Relaxed structures from a DFT study of these cases:
- PbHfO3 (R3c)
- perovskite PbHfO3; stress-free
- ilmenite-type PbHfO3; stress-free
- 4H hexagonal PbHfO3; stress-free
- defect-pyrochlore PbHfO3; stress-free

They can include metastable forms, forms that only their symmetry keeps from distorting, and reference structures, such as a clean host or a free molecule. Many lattices were held, and may come from another functional. Learned potentials proposed many of the starting structures, and made any amorphous part.

A crystal, started in the perovskite structure (PbHfO3), loosely relaxed in PBEsol with the lattice free:
{"group": "Ima2", "cell": {"a": 8.162, "b": 5.843, "c": 5.859}, "sites": [["Hf", "4a", 0, 0, 0.7434], ["O", "4b", 0.25, 0.5576, 0.2812], ["O", "8c", 0.0325, 0.2405, 0.0158], ["Pb", "4b", 0.25, 0.0086, 0.2026]]}

A crystal, started in the perovskite structure (PbHfO3), relaxed in PBEsol with the lattice free:
{"group": "Cc", "cell": {"a": 10.07, "b": 5.814, "c": 5.84, "beta": 125.09}, "sites": [["Hf", "4a", 0.0045, 0.25, 0.7608], ["O", "4a", 0.0135, 0.0343, 0.4747], ["O", "4a", 0.2491, 0.2988, 0.9745], ["O", "4a", 0.4647, 0.0144, 0.4745], ["Pb", "4a", 0.2732, 0.25, 0.5672]]}

A crystal, started in the perovskite structure (PbHfO3), relaxed in r2SCAN+rVV10 with the lattice free:
{"group": "Cc", "cell": {"a": 10.078, "b": 5.818, "c": 5.838, "beta": 125.13}, "sites": [["Hf", "4a", 0.0046, 0.25, 0.7611], ["O", "4a", 0.0119, 0.0327, 0.4748], ["O", "4a", 0.2491, 0.2955, 0.9747], ["O", "4a", 0.4664, 0.0127, 0.4746], ["Pb", "4a", 0.273, 0.25, 0.5665]]}

A crystal, started in the perovskite structure (PbHfO3), relaxed in LDA with the lattice free:
{"group": "R3c", "cell": {"a": 5.771, "c": 14.185}, "sites": [["Hf", "6a", 0, 0, 0.2549], ["O", "18b", 0.1217, 0.3475, 0.3258], ["Pb", "6a", 0, 0, 0.0225]]}

A crystal, started in the ilmenite structure (PbHfO3), relaxed in PBEsol with the lattice free:
{"group": "R-3", "cell": {"a": 5.517, "c": 18.681}, "sites": [["Hf", "6c", 0, 0, 0.1647], ["O", "18f", 0.0032, 0.6364, 0.44], ["Pb", "6c", 0, 0, 0.3817]]}

A crystal, started in the ilmenite structure (PbHfO3), loosely relaxed in r2SCAN+rVV10 with the lattice free:
{"group": "R-3", "cell": {"a": 5.509, "c": 18.661}, "sites": [["Hf", "6c", 0, 0, 0.1645], ["O", "18f", 0.0032, 0.6374, 0.4401], ["Pb", "6c", 0, 0, 0.3808]]}

A crystal, started in the ilmenite structure (PbHfO3), loosely relaxed in LDA with the lattice free:
{"group": "R-3", "cell": {"a": 5.492, "c": 17.825}, "sites": [["Hf", "6c", 0, 0, 0.1629], ["O", "18f", 0.0058, 0.6348, 0.4372], ["Pb", "6c", 0, 0, 0.3763]]}

A crystal, started in the hexagonal perovskite structure (PbHfO3), loosely relaxed in PBEsol with the lattice free:
{"group": "P2_1", "cell": {"a": 5.854, "b": 10.141, "c": 6.035, "beta": 117.95}, "sites": [["Hf", "2a", 0.3266, 0.8824, 0.6728], ["Hf", "2a", 0.338, 0.5817, 0.6835], ["O", "2a", 0.0084, 0.4761, 0.516], ["O", "2a", 0.1599, 0.7322, 0.7931], ["O", "2a", 0.2271, 0.7236, 0.3833], ["O", "2a", 0.3588, 0.2294, 0.2], ["O", "2a", 0.4878, 0.9956, 0.977], ["O", "2a", 0.4898, 0.4636, 0.5108], ["Pb", "2a", 0.0132, 0.6047, 0.0325], ["Pb", "2a", 0.3226, 0.2569, 0.5696]]}

A crystal, started in the hexagonal perovskite structure (PbHfO3), relaxed in PBEsol with the lattice free:
{"group": "Cc", "cell": {"a": 5.866, "b": 10.695, "c": 10.095, "beta": 91.07}, "sites": [["Hf", "4a", 0.49, 0.1617, 0.8873], ["Hf", "4a", 0.4985, 0.1613, 0.5847], ["O", "4a", 0.0328, 0.19, 0.2342], ["O", "4a", 0.2376, 0.4033, 0.2356], ["O", "4a", 0.2632, 0.1098, 0.7317], ["O", "4a", 0.273, 0.2567, 0.9977], ["O", "4a", 0.2791, 0.2597, 0.4695], ["O", "4a", 0.4943, 0.0034, 0.9914], ["Pb", "4a", 0.4462, 0.2153, 0.2525], ["Pb", "4a", 0.4909, 0.4843, 0.6094]]}

A crystal, started in the hexagonal perovskite structure (PbHfO3), loosely relaxed in r2SCAN+rVV10 with the lattice free:
{"group": "Cc", "cell": {"a": 5.871, "b": 10.61, "c": 10.101, "beta": 91.03}, "sites": [["Hf", "4a", 0.4896, 0.1633, 0.8872], ["Hf", "4a", 0.4985, 0.1605, 0.586], ["O", "4a", 0.031, 0.1879, 0.2326], ["O", "4a", 0.2406, 0.4019, 0.2363], ["O", "4a", 0.2652, 0.1073, 0.7329], ["O", "4a", 0.2692, 0.2575, 0.9957], ["O", "4a", 0.2759, 0.2541, 0.4685], ["O", "4a", 0.4998, 0.0062, 0.9945], ["Pb", "4a", 0.4453, 0.2107, 0.2543], ["Pb", "4a", 0.4902, 0.4868, 0.6061]]}

A crystal, started in the hexagonal perovskite structure (PbHfO3), loosely relaxed in LDA with the lattice free:
{"group": "Cc", "cell": {"a": 5.799, "b": 10.615, "c": 10.01, "beta": 90.99}, "sites": [["Hf", "4a", 0.4902, 0.1618, 0.8869], ["Hf", "4a", 0.4975, 0.1612, 0.5845], ["O", "4a", 0.0317, 0.1898, 0.2342], ["O", "4a", 0.2369, 0.4035, 0.2359], ["O", "4a", 0.2591, 0.1109, 0.7318], ["O", "4a", 0.2775, 0.2583, 0.0006], ["O", "4a", 0.282, 0.261, 0.4682], ["O", "4a", 0.493, 0.0043, 0.9928], ["Pb", "4a", 0.4483, 0.215, 0.2505], ["Pb", "4a", 0.4891, 0.484, 0.6084]]}

A crystal, started in the pyrochlore structure (PbHfO3), relaxed in PBEsol with the lattice free:
{"group": "Ima2", "cell": {"a": 7.61, "b": 11.108, "c": 7.768}, "sites": [["Hf", "4a", 0, 0, 0.7352], ["Hf", "4b", 0.25, 0.734, 0.9772], ["O", "4b", 0.25, 0.0759, 0.7358], ["O", "4b", 0.25, 0.6849, 0.7291], ["O", "8c", 0.045, 0.6283, 0.0469], ["O", "8c", 0.0736, 0.614, 0.4379], ["Pb", "4b", 0.25, 0.2016, 0.5056], ["Pb", "4b", 0.25, 0.5041, 0.6085]]}

A crystal, started in the pyrochlore structure (PbHfO3), loosely relaxed in r2SCAN+rVV10 with the lattice free:
{"group": "Ima2", "cell": {"a": 7.596, "b": 11.122, "c": 7.745}, "sites": [["Hf", "4a", 0, 0, 0.7357], ["Hf", "4b", 0.25, 0.7342, 0.9778], ["O", "4b", 0.25, 0.076, 0.7339], ["O", "4b", 0.25, 0.6858, 0.7291], ["O", "8c", 0.0458, 0.6274, 0.046], ["O", "8c", 0.0734, 0.6136, 0.4394], ["Pb", "4b", 0.25, 0.2001, 0.5016], ["Pb", "4b", 0.25, 0.5049, 0.6122]]}

A crystal, started in the pyrochlore structure (PbHfO3), loosely relaxed in LDA with the lattice free:
{"group": "Ima2", "cell": {"a": 7.542, "b": 10.997, "c": 7.705}, "sites": [["Hf", "4a", 0, 0, 0.2136], ["Hf", "4b", 0.25, 0.7343, 0.9718], ["O", "4b", 0.25, 0.0771, 0.2115], ["O", "4b", 0.25, 0.6842, 0.2198], ["O", "8c", 0.0439, 0.6287, 0.902], ["O", "8c", 0.0735, 0.6137, 0.5098], ["Pb", "4b", 0.25, 0.2033, 0.4438], ["Pb", "4b", 0.25, 0.5027, 0.3398]]}
